Relaxed structures: amorphous Zn45In40Ga15 oxide

A learned potential made each cell by melting and quenching, and DFT then relaxed it at 0 K.

A cell of the glass, with its volume free (Ga7In17O56Zn20), relaxed in r2SCAN+rVV10:
100
Lattice="10.8161 0 0 0 10.8161 0 0 0 10.8161" pbc="T T T"
O 9.767 7.335 0.419
In 8.534 0.497 0.558
Zn 3.958 1.817 0.608
Zn 8.573 3.713 0.58
In 5.556 5.035 0.683
O 10.415 10.232 0.811
O 9.823 2.15 0.904
O 6.408 6.964 0.909
O 2.262 8.314 0.95
O 7.331 9.57 0.945
O 1.511 5.303 0.977
In 0.888 1.18 1.159
Ga 10.703 5.985 1.405
O 4.281 3.518 1.628
In 8.176 7.876 1.769
O 7.411 1.263 2.135
O 9.54 4.676 2.058
O 4.662 0.968 2.246
Zn 6.04 10.371 2.228
In 0.506 8.98 2.447
O 1.382 2.768 2.54
O 6.71 4.436 2.496
O 3.984 6.186 2.463
Ga 3.31 7.901 2.466
In 2.629 4.445 2.553
Zn 10.288 3.019 2.726
O 1.456 0.006 2.939
In 5.916 2.555 2.923
O 10.771 7.006 2.922
O 4.643 9.065 2.931
O 9.334 9.342 3.215
Zn 3.393 10.778 3.248
Zn 5.783 6.101 3.315
Zn 8.527 0.304 3.441
Zn 8.267 5.168 3.434
O 7.525 7.012 3.564
O 2.146 8.266 3.922
O 9.748 1.707 4.027
O 6.848 10.123 4.095
Zn 0.593 0.694 4.562
O 2.104 5.126 4.583
Zn 0.87 6.805 4.655
Zn 8.504 8.333 4.7
Zn 5.456 8.921 4.815
O 6.468 2.077 4.907
O 5.278 5.095 4.873
O 3.953 10.686 5.13
O 8.525 4.468 5.179
Zn 3.724 6.076 5.349
O 9.874 7.248 5.628
In 7.152 0.252 5.946
In 9.559 2.685 5.949
In 2.648 9.207 5.936
O 0.907 2.054 5.954
O 4.379 7.83 6.041
O 0.715 10.165 6.001
In 6.275 3.767 6.094
O 7.407 8.86 6.245
In 2.036 3.771 6.274
Ga 9.374 5.641 6.356
O 4.047 2.83 6.53
O 1.41 7.603 6.513
O 9.038 0.708 6.59
Ga 4.128 0.997 6.615
O 10.727 4.445 6.867
Zn 10.602 8.744 6.974
O 3.119 5.484 7.246
O 5.733 0.514 7.41
O 7.932 3.115 7.398
In 0.98 0.734 7.749
O 2.971 10.796 7.665
O 8.305 6.138 7.783
Ga 7.764 7.974 7.786
O 5.753 4.818 7.866
Ga 1.927 6.729 7.983
In 4.823 6.715 8.121
Zn 8.61 1.531 8.363
O 2.078 3.134 8.391
O 9.409 8.429 8.528
In 4.076 3.717 8.673
O 10.452 1.85 8.847
Zn 7.555 4.471 8.8
O 6.307 7.906 8.841
O 0.928 9.679 8.884
In 0.281 3.869 9.018
O 3.145 7.764 8.986
O 0.823 6.073 9.237
Ga 5.739 0.563 9.275
Zn 9.679 6.525 9.372
O 7.559 0.558 9.576
O 4.798 2.075 9.693
In 2.836 9.768 9.785
O 9.434 4.648 9.878
O 4.106 5.446 9.997
Zn 10.396 9.106 10.086
O 4.872 10.034 10.217
O 6.92 3.856 10.505
Zn 2.53 6.53 10.656
Zn 5.991 8.521 10.657
O 2.442 0.784 10.782

A cell of the glass, with its volume free (Ga6In18O56Zn20), relaxed in r2SCAN+rVV10:
100
Lattice="10.8875 0 0 0 10.8875 0 0 0 10.8875" pbc="T T T"
O 0.65 5.774 0.209
Zn 4.343 8.153 0.244
O 6.034 6.742 0.266
O 8.92 7.5 0.292
In 5.417 0.23 0.37
O 9.248 1.717 0.433
O 8.892 4.499 0.376
O 1.057 2.663 0.633
In 4.623 5.228 0.925
O 7.179 9.776 0.963
Zn 10.224 3.135 1.394
O 3.448 6.956 1.362
O 6.699 1.649 1.498
Zn 2.752 2.28 1.46
In 7.819 5.949 1.513
O 0.742 8.156 1.46
Zn 8.307 0.461 1.733
In 1.11 10.252 1.816
O 4.544 10.003 1.946
O 9.935 10.387 2.044
O 3.884 3.652 2.086
Zn 0.753 6.114 2.163
In 9.604 8.324 2.204
O 6.327 4.753 2.311
Zn 5.613 2.867 2.441
O 2.278 0.889 2.749
O 9.757 6.103 2.676
In 6.196 8.947 2.728
O 7.616 7.511 2.942
Zn 3.023 7.521 3.164
O 10.631 2.995 3.285
O 1.928 9.219 3.56
In 3.614 10.347 3.805
O 1.779 6.163 3.879
O 7.272 10.35 3.889
Zn 1.176 1.937 3.967
O 4.64 8.332 4.084
Zn 6.231 4.732 4.301
O 9.939 8.518 4.278
O 5.834 2.731 4.442
In 8.889 6.557 4.572
O 8.047 4.69 4.84
In 9.435 3.233 4.912
Zn 0.518 9.63 4.962
Zn 2.82 4.95 5.076
O 4.69 5.471 5.099
O 4.495 0.611 5.214
In 6.75 0.944 5.228
O 2.541 2.943 5.235
Zn 8.296 9.318 5.167
O 0.708 0.67 5.45
Ga 4.311 2.508 5.48
Zn 1.085 7.014 5.541
O 8.675 1.497 5.687
In 5.325 7.323 5.857
O 7.439 7.572 5.867
O 10.202 6.412 6.202
O 1.426 8.675 6.366
O 10.767 3.353 6.548
Zn 9.959 0.355 6.671
O 2.139 5.672 6.822
O 9.289 9.518 6.785
O 4.39 9.002 6.896
In 1.627 1.823 6.995
O 6.573 10.864 7.116
Zn 4.622 0.217 7.245
O 4.75 2.326 7.244
Zn 0.324 5.209 7.323
In 8.989 7.61 7.598
Ga 2.643 9.073 7.611
O 2.74 0.05 7.894
O 5.131 6.598 7.907
Ga 9.902 2.873 8.16
O 10.78 1.216 8.291
Zn 3.287 6.119 8.323
Zn 5.51 8.695 8.444
Ga 7.514 0.665 8.523
O 8.211 2.433 8.555
O 8.469 5.682 8.626
O 2.339 2.611 8.774
O 7.28 8.128 8.883
O 10.718 4.305 9.022
O 10.581 7.208 8.971
O 2.678 7.903 9.076
In 4.493 2.871 9.24
In 6.564 5.961 9.24
O 8.643 10.448 9.543
O 6.176 1.336 9.641
Zn 2.323 0.719 9.738
O 3.496 4.871 9.886
Ga 9.794 5.761 10.02
O 4.815 9.537 10.004
Zn 10.276 0.488 10.158
In 1.586 4.083 10.166
O 5.98 4.099 10.183
In 1.049 7.904 10.341
Ga 7.959 8.92 10.396
In 7.581 2.815 10.636
O 1.065 10.362 10.569
O 3.758 1.513 10.813

A cell of the glass, with its volume free (Ga7In17O55Zn19), relaxed in r2SCAN+rVV10:
98
Lattice="10.7311 0 0 0 10.7311 0 0 0 10.7311" pbc="T T T"
Zn 8.733 5.395 0.012
In 2.182 0.308 0.116
O 10.404 4.292 0.104
O 8.531 2.073 0.206
Zn 7.919 0.082 0.518
Zn 10.358 8.619 0.644
Zn 6.068 7.175 0.724
O 4.662 5.858 0.894
O 0.708 1.45 0.995
O 3.144 9.206 0.97
O 3.88 1.157 1.058
O 2.448 4.031 1.071
O 7.336 5.54 1.357
In 4.989 10.09 1.492
Ga 5.894 4.233 1.688
In 0.588 4.47 1.973
O 1.413 6.696 1.96
O 6.25 8.535 1.97
Zn 3.348 2.623 2.148
O 9.18 7.717 2.131
Zn 8.522 2.345 2.246
O 0.437 9.593 2.334
O 8.29 0.335 2.472
In 3.237 5.73 2.551
Zn 2.225 8.708 2.627
O 6.955 3.175 2.821
O 4.476 4.086 2.948
Ga 8.22 6.281 2.857
O 10.258 2.738 2.974
In 0.553 0.884 3.057
O 9.757 5.322 3.335
Zn 0.085 7.061 3.277
Zn 9.317 9.364 3.256
O 3.819 7.534 3.376
O 2.445 1.579 3.504
O 5.28 10.68 3.543
O 1.658 4.534 3.84
Zn 5.95 8.194 3.83
Ga 7.064 0.194 3.89
O 7.088 6.568 4.272
O 7.64 9.265 4.436
Zn 10.63 3.945 4.528
O 2.505 9.473 4.6
Zn 6.542 3.019 4.704
O 10.335 0.177 4.848
In 3.693 0.592 4.808
Zn 3.159 3.655 4.793
O 10.173 8.008 4.776
Ga 3.405 7.803 5.158
O 7.521 1.34 5.261
O 4.773 2.521 5.277
O 3.758 5.466 5.51
In 5.814 5.78 5.802
O 5.179 7.935 5.77
Ga 9.297 1.311 5.867
In 0.75 9.167 5.899
In 8.408 8.178 5.976
O 10.009 3.062 6.1
O 7.114 4.207 6.145
O 2.397 2.399 6.2
O 2.111 7.522 6.436
O 4.389 0.134 6.732
In 8.92 4.662 7.143
In 4.268 2.32 7.327
O 8.002 6.593 7.28
O 1.365 10.571 7.285
In 2.836 5.853 7.426
O 9.899 8.791 7.43
Zn 7.007 0.479 7.512
O 7.158 9.284 7.528
O 8.928 0.886 7.607
In 1.067 2.966 7.58
O 0.265 4.923 7.768
O 4.992 6.117 7.879
In 5.416 8.281 7.937
Ga 3.057 10.392 7.931
O 3.129 3.904 8.338
O 6.061 1.929 8.371
In 10.434 10.512 8.644
O 3.671 8.871 8.748
Zn 6.597 5.66 8.761
In 8.495 8.152 8.962
O 3.262 1.091 9.12
O 0.345 1.812 9.087
O 8.026 4.47 9.104
Zn 0.451 5.794 9.509
O 2.337 6.28 9.52
O 6.628 7.429 9.639
Zn 7.212 2.799 9.68
O 1.041 9.447 10.028
Zn 4.984 1.468 10.141
O 9.784 6.946 10.147
In 3.665 4.648 10.227
Zn 2.531 8.104 10.156
O 9.116 9.751 10.208
Ga 10.329 2.421 10.622
O 6.146 10.726 10.612
O 5.516 3.453 10.7

A cell of the glass, with its volume free (Ga6In18O56Zn20), relaxed in r2SCAN+rVV10:
100
Lattice="10.8475 0 0 0 10.8475 0 0 0 10.8475" pbc="T T T"
Zn 7.139 1.298 0.013
In 9.605 6.304 0.035
In 1.5 5.055 0.429
Zn 4.343 2.939 0.573
Ga 6.395 5.263 0.599
O 7.49 10.061 0.564
O 2.201 3.021 0.675
O 8.991 1.527 0.809
O 0.51 7.065 1.029
O 2.917 8.761 1.1
O 5.786 1.75 1.291
O 10.399 4.662 1.344
In 6.449 8.345 1.26
O 3.045 6.161 1.463
Zn 2.191 10.516 1.5
O 8.385 7.31 1.667
O 7.354 4.172 1.839
O 0.251 9.73 1.803
O 5.882 6.378 2.133
Zn 8.122 0.186 2.206
In 9.283 3.088 2.177
O 4.369 3.565 2.506
Zn 2.147 7.629 2.524
Zn 4.921 0.593 2.585
O 3.03 0.796 2.668
In 9.836 8.253 2.828
O 5.853 9.725 2.763
In 2.175 2.665 2.904
Ga 6.199 2.993 2.922
Zn 0.125 5.416 3.159
In 4.04 5.489 3.167
Zn 0.07 0.189 3.3
O 7.838 1.863 3.257
O 0.057 2.103 3.28
In 7.636 5.827 3.324
O 1.799 4.603 3.539
O 9.131 10.098 3.597
O 0.65 7.298 3.77
O 9.375 4.515 3.941
O 3.636 7.457 4.021
O 5.388 1.75 4.216
O 6.391 4.484 4.432
In 4.836 9.13 4.419
O 8.771 7.152 4.482
O 1.277 10.188 4.588
Zn 7.079 1.329 5.002
O 2.463 2.28 5.111
Zn 9.939 2.733 5.101
O 3.81 4.843 5.196
Zn 4.319 2.899 5.369
Ga 2.368 0.491 5.548
Zn 9.158 10.303 5.502
Zn 1.859 4.231 5.584
In 0.939 8.331 5.567
O 3.928 10.369 5.747
In 9.425 5.676 5.875
In 4.244 6.655 6.05
O 5.741 8.104 5.969
O 7.957 2.796 6.099
O 10.015 1.169 6.243
Ga 6.686 4.122 6.285
O 10.778 4.098 6.254
O 7.433 10.814 6.299
O 10.369 9.396 6.677
O 2.597 7.798 6.765
O 10.804 6.856 6.947
O 7.685 5.493 7.05
O 5.249 3.148 7.106
Zn 6.377 9.474 7.214
O 2.022 0.28 7.418
O 2.249 4.592 7.528
In 8.375 1.421 7.643
Zn 0.167 0.23 7.664
O 4.978 5.995 7.846
In 3.314 9.555 7.838
Zn 9.588 8.128 7.866
Zn 0.4 3.902 8.132
In 1.605 6.522 8.297
O 7.691 8.457 8.322
Zn 5.209 1.421 8.363
O 5.097 10.338 8.407
In 4.064 4.307 8.647
In 6.708 6.661 8.64
O 9.49 0.128 8.947
O 6.973 1.77 9.066
O 0.46 2.288 9.119
O 3.741 2.263 9.412
O 2.351 8.334 9.363
O 0.178 5.375 9.498
O 2.912 5.803 9.814
O 9.936 8.224 9.812
Zn 8.436 9.564 9.832
Ga 2.042 1.868 9.961
O 7.705 5.803 10.238
Zn 10.332 1.117 10.417
O 5.245 4.329 10.43
O 5.414 7.515 10.469
O 1.371 0.244 10.606
Ga 3.582 7.323 10.788
In 0.846 8.873 10.762

A cell of the glass, with its volume free (Ga7In17O55Zn19), relaxed in r2SCAN+rVV10:
98
Lattice="10.7521 0 0 0 10.7521 0 0 0 10.7521" pbc="T T T"
In 7.444 4.142 0.018
O 3.334 1.19 0.094
Zn 2.433 7.153 0.14
Zn 10.111 10.006 0.189
O 9.92 8.153 0.484
Zn 8.355 1.305 0.568
O 0.581 2.742 0.712
O 6.316 1.293 0.807
In 2.7 10.099 0.857
O 7.985 5.959 0.952
Ga 5.889 10.229 0.954
O 5.61 4.008 1.174
O 7.383 9.073 1.248
O 8.393 3.053 1.448
Ga 4.748 5.631 1.391
In 1.452 4.479 1.526
O 9.75 0.446 1.717
O 1.926 8.096 1.788
Ga 7.331 7.368 2.007
O 4.477 9.954 2.039
O 10.585 5.695 2.134
Zn 10.741 7.727 2.187
Ga 0.419 1.703 2.276
O 5.546 7.018 2.327
O 3.191 5.363 2.38
O 1.85 0.463 2.507
Zn 8.946 4.792 2.536
In 6.447 2.619 2.619
O 1.518 3.154 3.147
Zn 2.568 6.922 3.342
Zn 4.851 8.581 3.37
Ga 9.316 0.017 3.523
O 8.318 6.931 3.517
O 7.606 1.095 3.56
O 10.458 9.095 3.551
O 7.694 3.966 3.827
Zn 1.558 9.693 3.817
In 2.978 1.743 3.879
O 4.722 2.881 3.878
O 10.395 1.484 4.033
O 3.102 8.484 4.246
Zn 8.992 8.329 4.687
Zn 1.063 4.117 4.809
O 5.945 9.218 4.813
In 8.79 2.49 5.044
In 4.237 4.686 4.999
Zn 6.806 0.098 5.075
In 7.688 5.575 5.142
O 2.275 5.737 5.051
O 2.318 0.205 5.183
O 8.749 10.152 5.247
O 5.673 6.203 5.259
O 10.023 4.246 5.353
O 2.37 2.862 5.697
Zn 3.279 9.41 5.96
Zn 1.001 1.318 6.214
O 8.352 7.303 6.243
O 7.319 1.523 6.339
In 6.131 8.002 6.499
Ga 1.79 6.668 6.642
O 1.659 8.481 6.682
O 9.975 1.79 6.832
O 4.774 3.919 6.844
O 7.875 4.375 6.889
In 8.805 0.148 7.406
Zn 6.45 2.903 7.392
O 0.109 6.168 7.406
O 4.48 9.096 7.384
In 3.403 2.429 7.502
In 9.951 3.999 7.514
Ga 9.679 7.598 7.538
O 7.21 9.554 7.711
O 2.062 0.817 7.907
O 2.904 6.097 7.962
O 10.167 9.315 7.969
Zn 5.524 10.528 8.225
O 5.922 6.825 8.275
O 5.167 1.589 8.356
O 0.942 3.297 8.36
Zn 7.529 5.647 8.353
In 1.494 9.603 8.459
In 4.627 5.162 8.671
Zn 1.81 4.849 8.96
O 8.624 7.188 9.041
O 6.326 4.008 9.107
Zn 4.536 8.055 9.192
O 3.383 3.522 9.401
O 9.103 4.572 9.44
O 8.65 0.146 9.767
In 1.605 1.88 9.846
In 7.737 8.944 9.754
O 2.821 8.737 9.853
O 5.687 9.517 9.989
Zn 4.841 2.226 10.301
O 0.994 10.634 10.284
O 1.184 5.716 10.542
O 4.23 6.321 10.503
In 9.857 6.199 10.569

A cell of the glass, with its volume free (Ga6In18O56Zn20), relaxed in r2SCAN+rVV10:
100
Lattice="10.8494 0 0 0 10.8494 0 0 0 10.8494" pbc="T T T"
O 2.422 3.888 0.169
In 5.814 5.065 0.17
Zn 7.769 0.339 0.378
O 5.858 0.118 0.45
O 1.43 6.959 0.642
O 3.185 0.874 0.738
O 7.928 4.647 0.706
Zn 10.209 1.674 0.771
O 6.357 7.754 0.839
O 0.237 10.609 0.828
O 5.499 3.062 0.906
Zn 1.089 4.764 1.213
O 3.757 8.953 1.173
Zn 2.195 2.402 1.405
In 9.31 6.046 1.372
O 8.72 9.634 1.387
O 8.503 1.508 1.746
Zn 7.345 2.991 1.76
O 0.27 2.923 1.853
O 4.735 5.531 1.959
Ga 7.452 8.575 2.146
In 4.551 10.843 2.26
Zn 1.352 7.34 2.536
In 4.783 7.55 2.46
O 0.138 5.702 2.623
O 8.161 7.003 2.813
In 10.223 10.129 2.759
In 4.623 3.638 2.988
O 6.01 9.395 3.057
O 2.707 2.814 3.225
O 6.8 3.953 3.394
O 5.376 1.553 3.516
Zn 10.248 2.598 3.502
O 2.999 7.518 3.646
O 0.448 8.608 3.728
O 3.072 10.653 3.802
O 0.041 0.747 4.042
Zn 1.9 1.32 4.164
O 8.623 9.553 4.168
In 7.338 5.759 4.294
O 5.736 7.151 4.421
Zn 0.236 5.412 4.528
Zn 6.875 2.402 4.641
Zn 2.212 9.139 4.621
O 8.802 2.403 4.853
O 4.222 4.356 4.996
Zn 4.409 0.948 5.127
O 0.389 3.537 5.119
O 9.449 6.253 5.131
Zn 9.777 8.177 5.085
In 6.603 9.108 5.14
In 3.87 6.37 5.171
In 9.304 0.295 5.531
O 1.799 5.808 5.711
In 2.408 3.754 6.005
O 4.868 10.064 5.974
O 2.816 1.65 6.079
O 7.147 4.967 6.19
O 5.87 2.09 6.28
Ga 9.864 3.082 6.315
O 7.465 10.7 6.435
O 7.628 7.85 6.598
O 2.063 8.754 6.582
O 10.041 9.447 6.649
O 10.174 1.426 6.991
In 8.676 6.09 7.102
Zn 1.134 6.989 7.088
O 4.334 6.963 7.1
In 5.82 3.867 7.289
Zn 5.871 0.497 7.465
In 4.034 8.969 7.495
O 9.472 4.224 7.67
O 3.833 4.196 7.754
Zn 0.735 9.693 7.759
In 8.172 9.343 7.908
Ga 2.808 1.653 7.977
O 1.482 3.01 8.014
O 10.29 7.007 8.061
Ga 3.713 5.878 8.449
O 6.016 9.533 8.489
O 1.623 0.386 8.747
O 4.473 1.36 8.693
Zn 0.064 1.635 8.699
O 1.896 6.189 8.82
O 6.744 4.354 9.13
Zn 1.431 4.277 9.426
O 3.445 8.956 9.473
O 0.614 8.899 9.621
In 8.784 3.998 9.663
O 8.688 10.263 9.653
Ga 0.241 6.913 9.821
O 9.573 2.129 9.908
O 4.593 6.399 9.969
O 10.568 5.062 10.383
In 5.401 9.092 10.411
Zn 4.779 1.711 10.569
In 2.118 10.182 10.614
Ga 9.911 9.342 10.682
Zn 3.097 7.329 10.757
O 9.552 7.513 10.804
